Relaxed crystal structures

K2Ba2Te2O9 (P63/mmc), relaxed in r2SCAN:
{"group": "P6_3/mmc", "cell": {"a": 6.039, "c": 16.624}, "sites": [["K", "4f", "1/3", "2/3", 0.1287], ["Ba", "2a", 0, 0, 0], ["Ba", "2b", 0, 0, 0.25], ["Te", "4f", "1/3", "2/3", 0.6627], ["O", "6h", 0.5276, 0.0552, 0.25], ["O", "12k", 0.1756, 0.3512, 0.6115]]}
